Relaxed surfaces of La5W2O12 (C2/m)

Miller indices refer to the conventional cell with roughly a = 13.1 Å, b = 6.0 Å, c = 8.0 Å, beta = 107.9°. A slab's termination, or an adsorbate's site, needn't be the most stable one. Unless it was free, the lattice is the bulk crystal's, which may come from another functional.

A (11-2) slab (15 La, 36 O and 6 W atoms, net moment 3 μB), relaxed in r2SCAN+U with the first 19 atoms held:
57
Lattice="7.1369 0 0 0.0176 12.3522 0 0 0 24.8522" pbc="T T F"
O 3.161 6.95 6.697
O 2.701 4.127 6.897
O 5.797 5.939 6.93
O 6.204 10.19 7.175
O 2.451 12.141 7.209
W 4.105 5.243 7.358
O 5.158 3.507 7.717
La 6.835 8.069 7.836
La 0.218 12.149 7.847
La 3.935 10.467 7.853
La 3.441 1.856 7.973
La 0.24 4.153 7.988
O 1.932 9.017 8.431
O 1.11 2.024 8.605
W 2.98 7.154 8.583
O 4.974 0.065 8.68
O 1.196 6.245 8.742
O 4.705 8.186 8.804
O 3.923 5.458 9.271
O 0.71 11.232 9.941
O 3.597 2.157 10.35
O 6.995 4.14 10.327
O 0.016 8.412 10.286
O 3.481 10.365 10.307
W 1.673 9.489 10.422
O 2.693 7.689 10.616
La 4.491 0.052 11.068
La 1.317 2.354 11.071
La 4.675 4.264 11.215
La 0.904 6.132 11.254
La 4.931 8.446 11.265
O 6.753 0.716 11.749
W 0.651 11.298 11.945
O 2.354 4.322 12.015
O 5.784 6.314 12.021
O 6.059 10.481 12.094
O 2.225 12.349 12.096
O 1.615 9.555 12.407
O 5.518 2.935 13.018
O 4.733 0.251 13.556
O 1.093 2.185 13.608
O 4.429 8.399 13.712
W 6.454 1.273 13.786
O 1.159 6.437 13.759
O 0.39 11.77 13.996
La 2.017 4.302 14.344
La 5.969 6.621 14.383
O 4.264 4.919 14.484
La 2.069 8.678 14.498
La 2.601 0.389 14.551
La 5.498 10.336 14.553
W 5.306 3.211 14.93
O 6.984 8.666 15.173
O 3.227 10.624 15.209
O 3.621 2.536 15.406
O 6.689 4.334 15.421
O 6.247 1.521 15.658

A (11-2) slab (20 La, 48 O and 8 W atoms, net moment 4 μB), relaxed in r2SCAN+U with the first 36 atoms held:
76
Lattice="7.1369 0 0 0.0176 12.3522 0 0 0 28.1638" pbc="T T F"
O 3.629 2.192 11.602
O 6.993 4.143 11.586
O 0.078 8.396 11.582
O 3.421 10.299 11.613
W 1.663 9.497 11.714
O 2.726 7.648 11.862
La 4.448 0.045 12.332
La 1.344 2.358 12.347
La 4.699 4.23 12.426
La 0.917 6.101 12.506
La 4.949 8.414 12.52
O 6.672 0.812 12.99
W 0.615 11.315 13.138
O 5.768 6.268 13.25
O 5.994 10.513 13.239
O 2.183 0.064 13.27
O 2.404 4.317 13.266
O 1.559 9.635 13.721
O 5.4 3.055 14.443
O 4.759 0.273 14.893
O 0.965 2.176 14.924
O 1.191 6.421 14.914
O 4.555 8.373 14.898
W 6.344 1.375 15.026
O 0.287 11.878 15.174
La 2.01 4.275 15.643
La 6.042 6.588 15.658
La 2.26 8.46 15.738
La 2.493 0.292 15.832
La 5.615 10.331 15.817
O 4.233 5.041 16.302
W 5.296 3.193 16.449
O 3.538 2.391 16.551
O 6.881 4.294 16.582
O 7.103 8.547 16.578
O 3.33 10.498 16.562
O 3.165 6.942 7.944
O 2.702 4.121 8.15
O 5.8 5.933 8.184
O 6.206 10.198 8.436
O 2.449 12.142 8.466
W 4.106 5.239 8.61
O 5.159 3.502 8.971
La 6.835 8.065 9.088
La 3.936 10.462 9.111
La 0.221 12.146 9.107
La 3.44 1.855 9.227
La 0.242 4.155 9.241
O 1.934 9.017 9.678
W 2.98 7.153 9.831
O 1.116 2.026 9.875
O 4.968 0.062 9.957
O 1.194 6.246 9.978
O 4.703 8.187 10.042
O 3.922 5.455 10.522
O 0.722 11.2 11.153
O 6.237 1.489 17.011
O 3.037 7.235 17.641
O 2.256 4.503 18.122
O 1.973 0.275 18.207
O 5.765 6.444 18.186
W 3.979 5.537 18.333
O 5.843 10.664 18.289
O 5.025 3.673 18.486
La 6.717 8.534 18.923
La 3.519 10.835 18.937
La 6.738 0.543 19.057
La 3.023 2.227 19.053
La 0.124 4.625 19.075
O 1.8 9.187 19.193
W 2.853 7.451 19.553
O 4.51 0.547 19.698
O 0.753 2.492 19.728
O 1.159 6.756 19.98
O 4.257 8.569 20.014
O 3.794 5.748 20.22

A (401) slab (25 La, 60 O and 10 W atoms, net moment 3 μB), relaxed in r2SCAN+U with the first 37 atoms held:
95
Lattice="5.8994 0 0 -2.9497 19.0382 0 0 0 28.6364" pbc="T T F"
La 0 18.003 11.914
O -1.473 15.896 12.232
O 1.473 15.896 12.232
O 1.468 3.278 12.476
O 4.432 3.278 12.476
O 2.95 9.157 12.491
O 0 8.932 12.588
La 0 1.338 12.722
W 1.682 7.684 13.019
W 4.217 7.684 13.019
La 0 14.031 13.316
O 0 6.437 13.449
O 2.95 6.212 13.546
O -1.468 12.091 13.561
O 1.468 12.091 13.561
O -1.476 18.511 13.805
O 1.476 18.511 13.805
La 2.95 16.404 14.123
La 2.95 3.9 14.318
La 0 10.433 14.513
O 1.473 8.327 14.832
O 4.426 8.327 14.832
O 2.95 1.588 15.09
O -1.482 14.747 15.075
O 1.482 14.747 15.075
O 0 1.362 15.187
La 2.95 12.807 15.321
W 1.682 0.115 15.618
W 4.217 0.115 15.618
La 0 6.462 15.915
O 2.95 17.906 16.049
O 0 17.681 16.146
O 1.468 4.522 16.16
O 4.432 4.522 16.16
O -1.476 10.942 16.404
O 1.476 10.942 16.404
La 2.95 8.835 16.722
La 2.93 9.934 8.19
O 1.3 2.031 8.567
O 4.605 2.024 8.563
O 1.593 8.23 8.623
O 4.292 8.238 8.572
W -0.001 3.349 8.737
O -1.506 14.442 8.784
O 1.5 14.438 8.784
La -0.008 12.621 9.009
La 0 0.112 9.281
La 2.964 6.5 9.354
O 4.542 4.456 9.543
O 1.342 4.47 9.551
O -1.499 10.93 9.777
O 1.472 10.935 9.787
O 2.946 16.73 9.862
O -0.003 16.486 10.027
La -0.024 8.898 10.119
W -1.641 15.28 10.37
W 1.634 15.279 10.368
La 2.946 2.549 10.49
O -0.004 13.987 10.901
O 1.464 0.58 10.964
O 4.434 0.582 10.968
O 2.947 13.9 11.08
O 4.398 6.99 11.181
O 1.485 7.025 11.257
La -0.015 4.928 11.616
La 2.943 11.539 11.722
La 0.007 15.299 16.915
La 0.015 2.872 17.021
O 4.414 0.775 17.379
O 1.501 0.81 17.456
O 0.003 12.938 17.557
O 1.465 7.218 17.669
O 4.435 7.219 17.672
O 2.953 12.851 17.735
La 2.953 5.25 18.146
W -1.308 11.558 18.267
W 1.316 11.559 18.269
La 2.974 17.94 18.517
O 2.952 10.352 18.61
O 0.004 10.108 18.774
O 1.477 15.903 18.85
O -1.45 15.908 18.859
O 1.358 3.344 19.093
O 4.558 3.33 19.086
La 2.936 1.3 19.283
La 0 7.688 19.356
La 2.958 14.217 19.628
W 0.001 4.451 19.9
O -1.443 12.395 19.852
O 1.45 12.4 19.852
O 1.357 18.608 20.013
O 1.295 5.776 20.073
O 4.6 5.769 20.069
O -1.343 18.6 20.064
La 0.019 16.904 20.447

A (110) slab (20 La, 48 O and 8 W atoms, net moment 8 μB), relaxed in r2SCAN+U with the first 26 atoms held:
76
Lattice="8.003 0 0 4.0001 13.7018 0 0 0 26.3071" pbc="T T F"
La 3.887 6.039 11.484
La 8.099 6.007 11.5
La 5.887 12.89 11.484
La 10.099 12.858 11.5
W 4.002 1.994 12.009
W 6.002 8.845 12.009
O 3.983 0.168 12.649
O 5.983 7.019 12.649
O 8.013 0.147 12.653
O 10.013 6.998 12.653
O 2.437 2.559 13.145
O 4.437 9.41 13.145
O 5.566 2.521 13.163
La 8.003 2.54 13.154
O 7.566 9.372 13.163
La 10.003 9.391 13.154
O 4.02 4.912 13.658
O 7.993 4.933 13.654
O 6.02 11.763 13.658
O 9.993 11.784 13.654
W 4.002 3.086 14.298
W 6.002 9.937 14.298
La 1.904 5.924 14.807
La 6.116 5.892 14.823
La 8.116 12.743 14.823
La 3.904 12.775 14.807
O 2.481 0.096 7.995
O 5.455 0.116 7.976
La 7.957 0.165 7.975
O 6.009 9.149 8.277
O 10.006 10.026 8.252
O 7.954 2.247 8.397
O 3.974 2.368 8.427
W 3.974 0.567 8.899
W 6.046 7.436 8.886
La 8.187 10.213 9.419
La 6.065 3.317 9.5
La 1.896 3.357 9.531
La 3.808 10.112 9.455
O 6.025 5.766 9.802
O 4.009 12.6 9.828
O 7.979 12.639 9.978
O 1.987 5.47 10.175
O 2.673 1.289 10.522
O 5.31 1.268 10.501
O 4.596 8.178 10.622
O 7.42 8.207 10.619
O 7.9 3.587 10.944
O 4.107 3.675 10.956
O 5.991 10.479 11.016
O 10.011 10.508 11.002
O 7.995 1.423 15.305
O 4.012 1.452 15.292
O 5.896 8.256 15.351
O 10.106 8.344 15.363
O 2.583 3.723 15.688
O 5.407 3.753 15.685
O 7.33 10.642 15.785
O 4.693 10.663 15.806
O 8.016 6.461 16.132
O 6.024 12.994 16.33
O 3.978 6.165 16.505
O 9.995 13.033 16.479
La 3.938 8.614 16.807
La 8.107 8.574 16.776
La 1.816 1.718 16.888
La 6.195 1.819 16.852
W 3.957 4.495 17.421
W 6.029 11.364 17.408
O 6.029 9.563 17.881
O 10.052 9.684 17.91
O 3.994 2.782 18.03
O 8 1.905 18.055
O 4.548 11.815 18.332
O 7.522 11.835 18.313
La 10.049 11.766 18.332

A (310) slab (20 La, 48 O and 8 W atoms, net moment 4 μB), relaxed in r2SCAN+U with the first 36 atoms held:
76
Lattice="8.003 0 0 2 10.7954 0 0 0 30.6216" pbc="T T F"
O 3.983 0.109 12.665
O 8.013 0.101 12.685
W 4.002 3.797 12.895
O 4.02 7.148 12.89
O 7.993 7.164 12.876
La 1.904 8.595 13.391
La 6.116 8.575 13.42
O 2.437 4.848 13.604
O 5.566 4.824 13.638
La 8.003 4.836 13.621
La 1.887 1.097 13.823
La 6.099 1.076 13.852
W 4.002 5.875 14.347
O 3.983 2.524 14.352
O 8.013 2.507 14.366
O 4.02 9.563 14.578
O 7.993 9.57 14.558
O 2.682 7.255 15.309
O 5.321 7.252 15.313
O 3.983 4.944 16.044
O 8.013 4.937 16.064
O 2.02 1.188 16.269
O 5.993 1.205 16.256
W 4.002 8.632 16.274
La 4.116 2.615 16.799
La 7.907 2.636 16.77
O 2.437 9.684 16.983
O 5.566 9.66 17.017
La 8.003 9.672 17
La 1.887 5.933 17.202
La 6.099 5.912 17.231
O 8.013 7.343 17.745
O 3.983 7.36 17.731
W 4.002 10.711 17.726
O 5.993 3.611 17.937
O 2.02 3.603 17.957
O 7.28 8.914 8.84
O 4.08 8.783 9
O 8.196 2.143 9.477
O 1.902 5.834 9.547
O 4.012 2.27 9.605
W 5.746 9.45 9.628
La 1.929 3.577 10.044
La 6.284 3.167 10.096
La 2.119 10.648 10.216
O 2.487 0.162 10.317
La 8.096 6.982 10.45
O 5.973 0.695 10.483
La 3.683 6.949 10.474
W 4.138 0.975 10.952
O 5.881 8.143 10.989
O 1.88 8.362 11.019
O 7.816 4.634 11.096
O 4.114 4.647 11.181
O 2.651 2.473 11.989
O 5.33 2.471 12.071
O 0.673 1.241 18.55
O 3.352 1.239 18.632
O 3.889 9.86 19.441
O 8.19 9.874 19.525
O 6.123 6.145 19.603
O 2.122 6.364 19.633
W 1.865 2.737 19.67
O 8.033 3.017 20.139
La 4.32 7.558 20.147
La 7.91 7.526 20.172
O 3.516 3.55 20.304
La 5.884 3.859 20.406
La 7.722 0.545 20.526
La 4.074 0.135 20.577
O 1.991 1.442 21.016
W 2.257 5.057 20.993
O 5.81 1.569 21.145
O 6.101 8.674 21.075
O 3.923 5.724 21.622
O 8.726 5.593 21.781

A (311) slab (20 La, 48 O and 8 W atoms, net moment 2 μB), relaxed in r2SCAN+U with the first 30 atoms held:
76
Lattice="9.9424 0 0 -3.6408 10.3579 0 0 0 26.3475" pbc="T T F"
W 5.829 5.462 10.948
O 2.489 2.54 11.197
O 7.442 2.533 11.166
O 3.769 5.922 11.287
La 0.077 2.339 11.543
La -0.14 6.548 11.756
La 3.283 0.4 11.969
O 5.893 7.175 12.226
O 0.871 0.199 12.316
O 5.86 0.206 12.347
O 0.747 4.435 12.607
O 5.69 4.44 12.585
W 3.833 7.634 12.565
O 1.822 7.721 12.603
La 3.129 4.165 12.858
La 6.673 2.384 13.49
O 9.055 2.113 13.74
O 4.34 9.185 13.745
O 4.112 2.108 13.763
W 2.328 9.272 13.783
O -1.012 6.349 14.032
O 3.942 6.343 14.001
O 0.268 9.731 14.122
La 6.519 6.148 14.378
La 0 0 14.591
La -0.217 4.21 14.804
O 6.033 0.627 15.061
O 2.36 4.015 15.181
O 7.313 4.009 15.151
W 3.973 1.086 15.399
O 1.14 2.511 7.814
La 0.315 4.836 8.062
O 7.79 4.88 8.247
O 2.63 4.923 8.316
W -0.014 1.195 8.447
O 8.326 2.225 8.539
O 2.313 9.092 8.541
O -2.406 10.141 8.531
La 0.023 9.038 8.734
La 3.347 2.879 9.086
O 0.689 6.843 9.239
La 3.206 7.024 9.152
O 5.688 6.755 9.581
O 4.253 0.709 9.72
O 5.449 3.882 9.772
W 7.599 4.01 9.805
O 9.106 0.329 9.955
La 6.711 0.429 10.007
O -0.353 4.135 10.04
La 6.603 8.835 10.63
O -0.915 8.685 10.845
O 3.934 8.645 10.94
O 7.748 5.518 11.081
O 2.054 1.031 15.266
O 2.227 8.261 15.408
O -2.867 8.221 15.503
La -0.442 8.071 15.717
O 0.213 2.414 16.308
La 3.091 6.119 16.341
O 0.696 6.219 16.393
W 2.203 2.539 16.543
O 4.353 2.667 16.576
O 5.549 5.84 16.627
O 0.473 10.151 16.767
O 5.472 10.063 17.108
La 2.956 9.882 17.196
La 6.455 3.669 17.262
La 6.139 7.869 17.613
O 1.476 4.323 17.808
O -1.376 6.765 17.817
O 3.849 7.814 17.806
W -0.126 5.354 17.901
O 7.172 1.625 18.032
O 2.012 1.668 18.1
La -0.455 1.712 18.286
O -1.28 4.037 18.534

A (60-1) slab (25 La, 60 O and 10 W atoms, net moment 3 μB), relaxed in r2SCAN+U with the first 37 atoms held:
95
Lattice="5.8994 0 0 2.9497 22.8611 0 0 0 26.4631" pbc="T T F"
O 1.468 0.788 11.362
O 4.432 0.788 11.362
La 5.899 2.694 11.521
La 2.95 8.905 11.672
O 5.899 17.75 11.746
O 1.476 11.055 11.841
O 4.423 11.055 11.841
O 2.95 17.991 11.795
W 4.632 19.262 12.149
W 7.167 19.262 12.149
O 1.473 4.608 12.457
O 4.426 4.608 12.457
O 2.95 20.533 12.504
La 5.899 6.758 12.626
O 5.899 20.773 12.552
La 2.95 12.969 12.777
O 4.417 14.874 12.936
O 7.381 14.874 12.936
La 2.95 0.253 13.232
O 1.468 8.493 13.527
O 4.432 8.493 13.527
La 5.899 10.398 13.686
La 2.95 16.609 13.837
O 2.95 2.594 13.911
O 5.899 2.834 13.959
O 4.423 18.759 14.006
O 7.376 18.759 14.006
W 1.682 4.105 14.314
W 4.217 4.105 14.314
O 4.426 12.313 14.622
O 7.373 12.313 14.622
O 5.899 5.376 14.668
O 2.95 5.617 14.717
La 5.899 14.463 14.791
La 2.95 20.674 14.942
O 4.417 22.579 15.101
O 7.381 22.579 15.101
O 4.44 12.275 8.308
O 7.36 12.277 8.308
O 1.315 5.657 8.427
O 4.609 5.657 8.43
La 2.951 14.146 8.465
La 5.883 20.59 8.546
W 5.913 4.352 8.673
O 4.55 22.286 8.794
O 7.249 22.259 8.823
La 5.91 7.625 9.072
O 4.326 15.842 9.316
O 7.496 15.848 9.327
La 2.956 1.195 9.529
O 4.562 3.28 9.541
O 5.9 10.039 9.524
La 2.974 17.599 9.517
O 1.358 3.284 9.551
O 2.951 10.3 9.671
W 4.587 11.526 9.935
W 7.215 11.526 9.934
O 4.445 19.706 10.203
La 2.968 5.288 10.327
O 7.37 19.695 10.295
O 2.951 12.852 10.39
O 5.901 12.94 10.546
La 2.961 21.904 10.455
O 1.474 7.195 10.761
O 4.439 7.203 10.756
La 5.907 15.319 11.038
La 2.942 8.048 15.425
O 4.41 16.164 15.707
O 7.375 16.172 15.702
O 2.948 10.427 15.917
La 5.888 1.463 16.008
O 5.899 10.515 16.073
La 5.881 18.079 16.136
O 1.479 3.673 16.168
O 4.404 3.661 16.261
W 1.634 11.841 16.529
W 4.262 11.841 16.528
O 5.898 13.067 16.792
La 5.875 5.768 16.946
O 2.949 13.329 16.94
O 4.287 20.087 16.922
O 7.491 20.083 16.912
La 5.893 22.172 16.934
O 1.354 7.519 17.136
O 4.523 7.525 17.147
La 2.939 15.742 17.391
O 1.6 1.108 17.64
O 4.299 1.081 17.669
W 2.936 19.015 17.79
La 2.966 2.777 17.917
La 5.898 9.221 17.998
O 4.241 17.71 18.033
O 7.535 17.71 18.036
O 1.489 11.091 18.155
O 4.41 11.092 18.155

A (001) slab (10 La, 24 O and 4 W atoms, net moment 1.1 μB), relaxed in r2SCAN+U with the first 16 atoms held:
38
Lattice="5.8994 0 0 -2.9497 6.4988 0 0 0 29.6477" pbc="T T F"
O -1.473 3.432 12.144
O 1.473 3.432 12.144
W -1.682 5.267 12.718
W 1.682 5.267 12.718
O 1.476 0.604 13.293
O 4.423 0.604 13.293
La 0 2.422 14.02
O 0 4.864 13.975
O 2.95 4.806 14.213
La 2.95 0.352 15.435
O 1.468 2.189 15.918
O 4.432 2.189 15.918
La 2.95 4.036 16.526
O -1.468 5.883 17.133
O 1.468 5.883 17.133
La 0 1.221 17.617
La 2.95 2.912 7.941
O -1.586 4.595 8.485
O 1.586 4.595 8.485
La 2.95 6.406 8.977
O 1.506 1.82 9.456
O 4.393 1.82 9.456
La 0 3.698 9.96
O 2.95 5.77 11.236
La 2.95 1.611 11.425
O 0 5.678 11.464
O 2.95 3.15 18.849
La 0 5.635 19.022
O 0 3.186 19.093
O 1.448 0.94 19.762
O 4.451 0.94 19.762
W 1.663 2.835 20.389
W 4.236 2.835 20.389
O -1.542 4.673 20.758
O 1.542 4.673 20.758
La 2.95 6.494 21.363
O 0 2.343 21.549
O 2.95 2.306 21.791

A (11-1) slab (15 La, 36 O and 6 W atoms, net moment 5 μB), relaxed in r2SCAN+U with the first 19 atoms held:
57
Lattice="7.1369 0 0 2.4558 8.7715 0 0 0 28.3012" pbc="T T F"
La 6.904 7.599 12.483
O 3.629 1.09 12.618
O 8.432 5.511 12.612
O 3.998 4.516 12.726
W 3.053 6.292 12.821
O 6.993 2.903 13.34
La 1.344 0.963 13.37
O 4.639 7.262 13.359
O 9.127 8.06 13.382
La 4.699 2.667 14.151
La 8.053 4.37 14.931
O 2.726 6.045 14.919
O 7.214 6.843 14.942
O 2.404 2.43 14.961
W 8.8 7.813 15.48
O 5.4 0.817 15.575
O 5.768 4.243 15.683
O 3.421 8.593 15.689
La 4.949 6.506 15.818
O 6.435 1.822 7.823
O 3.688 2.809 8.047
La 2.265 4.731 7.967
O 8.676 6.877 8.041
W 5.555 3.285 8.35
O 7.165 4.46 8.733
O 4.428 5.364 8.796
La 6.377 6.917 8.76
O 4.822 8.618 8.838
La 2.552 8.654 9.247
La 3.321 1.537 10.149
O 2.532 4.175 10.303
O 7.372 8.42 10.278
O 5.121 3.371 10.37
W 4.126 5.125 10.804
O 3.162 6.889 10.939
O 1.068 1.54 10.958
O 5.869 5.896 11.028
La 7.414 3.778 11.165
La 1.983 1.555 17.136
O 1.192 3.793 17.344
O 5.984 8.208 17.274
O 8.691 7.215 17.363
W 5.271 0.208 17.497
O 4.277 1.962 17.931
O 6.866 1.158 17.998
O 4.481 5.684 18.023
La 6.076 3.796 18.152
La 2.164 5.45 19.054
O 7.031 5.487 19.463
La 5.476 7.188 19.541
O 7.425 8.74 19.505
O 2.232 0.873 19.569
W 3.843 2.048 19.951
La 7.133 0.602 20.335
O 5.709 2.524 20.255
O 3.177 7.228 20.26
O 2.962 3.511 20.478

A (31-1) slab (20 La, 48 O and 8 W atoms, net moment 2 μB), relaxed in r2SCAN+U with the first 34 atoms held:
76
Lattice="9.1088 0 0 3.3638 9.3561 0 0 0 30.3075" pbc="T T F"
O 8.79 5.919 12.383
La 1.854 2.807 12.518
W 9.425 7.828 12.464
La 5.908 8.359 12.717
O 6.388 0.544 12.878
O 3.746 1.31 12.957
O 5.392 5.982 12.959
La 7.198 4.407 13.441
O 9.005 2.831 13.923
O 10.651 7.503 13.925
O 8.009 8.269 14.004
La 8.488 0.454 14.165
W 4.972 0.985 14.418
La 3.434 6.006 14.364
O 5.606 2.894 14.499
O 2.79 3.516 14.671
O 4.442 8.175 14.664
O 6.333 0.348 15.636
O 8.045 5.045 15.644
O 3.516 0.97 15.809
W 4.151 2.879 15.89
La 9.053 7.214 15.943
La 9.743 3.41 16.142
O 4.477 4.951 16.303
O 9.227 1.033 16.385
O 10.944 5.717 16.382
La 5.288 8.813 16.867
O 7.094 7.238 17.348
O 5.377 2.554 17.351
O 2.735 3.32 17.43
La 6.578 4.861 17.591
La 7.268 1.057 17.79
W 3.061 5.392 17.843
O 3.696 7.301 17.924
O 0.826 1.863 8.59
O 3.476 0.988 9.029
O 6.465 5.474 8.987
La 7.222 7.566 9.179
W 2.404 2.437 9.309
La 8.023 3.733 9.46
O 9.09 6.129 9.591
O 2.818 6.16 9.625
O 7.361 1.424 9.687
La 3.397 9.31 10.012
O 10.292 3.819 10.301
O 5.336 7.779 10.434
O 3.669 3.145 10.547
La 4.748 5.359 10.652
W 10.484 6.029 10.821
La 5.421 1.514 10.884
O 10.856 7.958 11.11
O 8.09 8.455 11.19
O 6.552 3.652 11.252
O 0.794 0.596 12.14
O 2.481 5.276 12.194
O 10.005 7.944 18.113
O 8.328 3.268 18.167
O 2.57 0.212 19.056
O 4.396 4.765 19.118
O 10.739 5.262 19.197
La 3.701 2.35 19.423
W 11.111 7.191 19.486
La 7.738 7.861 19.655
O 5.454 0.719 19.76
O 7.15 5.441 19.873
O 7.94 0.045 20.007
La 9.09 3.91 20.295
O 1.762 2.44 20.62
O 3.396 7.091 20.717
O 9.669 7.06 20.682
La 1.1 0.131 20.848
W 6.718 1.427 20.999
La 5.265 5.655 21.129
O 5.647 2.876 21.279
O 6.022 7.746 21.32
O 8.297 2.001 21.718

A (31-2) slab (20 La, 48 O and 8 W atoms, net moment 4 μB), relaxed in r2SCAN+U with the first 28 atoms held:
76
Lattice="9.1088 0 0 -0.0138 10.9791 0 0 0 27.8915" pbc="T T F"
W 7.972 3.003 11.859
O 6.556 1.406 11.988
O 2.988 0.822 12.309
O 7.567 6.301 12.295
La 3.821 9.515 12.486
O 0.089 1.75 12.677
O 4.667 7.228 12.664
O 1.1 6.644 12.984
W 8.793 5.047 13.114
La 3.2 5.47 13.522
O 7.337 3.751 13.617
La 7.585 10.941 13.658
O 3.939 3.189 13.761
O 8.521 8.677 13.753
O 1.045 4.131 14.138
O 5.627 9.618 14.13
La 1.98 1.866 14.233
O 2.229 9.057 14.274
La 6.365 7.337 14.37
W 0.773 7.76 14.778
O 8.466 6.164 14.907
O 0.382 0.079 15.214
O 4.899 5.579 15.228
La 5.745 3.293 15.405
O 6.591 1.006 15.583
O 1.999 6.507 15.596
O 3.024 0.422 15.904
W 1.594 9.805 16.033
O 4.858 9.84 7.833
La 3.883 1.125 7.978
O 7.516 10.524 8.55
O 2.189 10.857 8.472
La 2.65 8.603 8.763
W 6.067 9.236 9.126
O 1.295 6.845 9.409
O 4.619 7.746 9.438
O 5.458 1.429 9.48
O 2.783 2.489 9.521
O 7.236 7.872 9.599
La 1.866 4.699 9.761
O 8.371 1.932 10.137
W 6.974 0.364 10.198
La 1.236 0.659 10.574
La 5.685 6.186 10.8
O 5.48 9.991 10.798
O 1.999 9.306 10.868
O 6.557 3.911 10.999
O 3.654 4.848 11.146
O 0.319 4.3 11.348
La -0.001 8.04 11.278
O 8.304 10.321 11.294
La 4.485 2.536 11.435
O 0.138 8.507 16.544
La 5.081 10.271 16.457
O 1.261 2.486 16.597
La 0.458 4.768 16.614
O 5.912 7.959 16.745
O 3.009 8.896 16.892
O 7.567 3.502 17.024
O 4.086 2.816 17.094
La 3.881 6.621 17.092
La 8.344 1.169 17.318
W 2.605 1.464 17.694
O 1.195 10.875 17.755
La 7.7 8.108 18.13
O 2.33 4.936 18.292
O 4.122 0.4 18.412
O 6.783 10.318 18.37
O 4.947 5.062 18.454
O 8.271 5.962 18.483
W 3.499 3.571 18.765
La 6.916 4.205 19.128
O 2.05 2.284 19.342
O 7.377 1.951 19.419
La 5.696 0.703 19.914
O 4.708 2.967 20.059

A (310) slab (20 La, 48 O and 8 W atoms, net moment 4 μB), relaxed in r2SCAN+U with the first 30 atoms held:
76
Lattice="8.003 0 0 2 10.7954 0 0 0 29.1603" pbc="T T F"
O 7.993 2.328 12.146
O 4.02 2.312 12.16
La 6.116 3.739 12.689
La 1.904 3.759 12.66
La 0 0 12.891
O 2.437 0.012 12.874
O 7.566 10.783 12.908
La 8.099 7.036 13.121
La 3.887 7.056 13.092
W 4.002 1.039 13.617
O 2.01 8.467 13.635
O 5.983 8.484 13.622
O 4.02 4.727 13.847
O 7.993 4.735 13.827
O 2.682 2.419 14.578
O 5.321 2.416 14.582
O 3.983 0.109 15.313
O 8.013 0.101 15.333
W 4.002 3.797 15.544
O 4.02 7.148 15.539
O 7.993 7.164 15.525
La 1.904 8.595 16.039
La 6.116 8.575 16.068
O 2.437 4.848 16.253
O 5.566 4.824 16.287
La 8.003 4.836 16.27
La 1.887 1.097 16.471
La 6.099 1.076 16.5
O 3.983 2.524 17.001
O 8.013 2.507 17.014
O 4.402 4.047 8.072
O 1.956 0.957 8.747
O 6.03 1.053 8.82
O 1.934 8.175 8.832
O 5.999 8.288 8.82
W 5.623 4.939 9.093
O 7.361 5.881 9.342
La 3.801 9.544 9.265
La 8.13 9.667 9.27
La 3.891 2.052 9.529
La 1.873 5.92 9.559
La 8.071 1.988 9.725
O 4.314 6.245 9.65
O 6.021 3.54 10.206
O 1.929 3.621 10.199
W 5.997 7.205 10.303
O 2.022 10.552 10.52
O 5.996 10.611 10.496
O 7.387 8.426 11.247
O 4.67 8.445 11.268
O 1.972 6.067 11.877
O 6.006 6.105 11.915
W 6.008 9.793 12.181
W 3.995 5.838 16.979
O 3.997 9.527 17.245
O 8.031 9.564 17.283
O 2.616 7.206 17.913
O 5.333 7.186 17.893
O 7.981 5.079 18.64
O 4.007 5.021 18.664
W 4.006 8.426 18.857
O 6.074 1.215 18.961
O 1.982 1.295 18.954
La 7.935 2.847 19.435
O 5.689 9.386 19.51
La 4.112 2.784 19.631
La 8.13 9.712 19.601
O 2.642 9.75 19.818
La 1.873 5.964 19.891
La 6.203 6.087 19.896
W 4.38 10.692 20.067
O 1.973 3.783 20.341
O 4.004 7.343 20.34
O 8.069 7.456 20.328
O 6.047 3.879 20.413
O 3.601 0.788 21.088
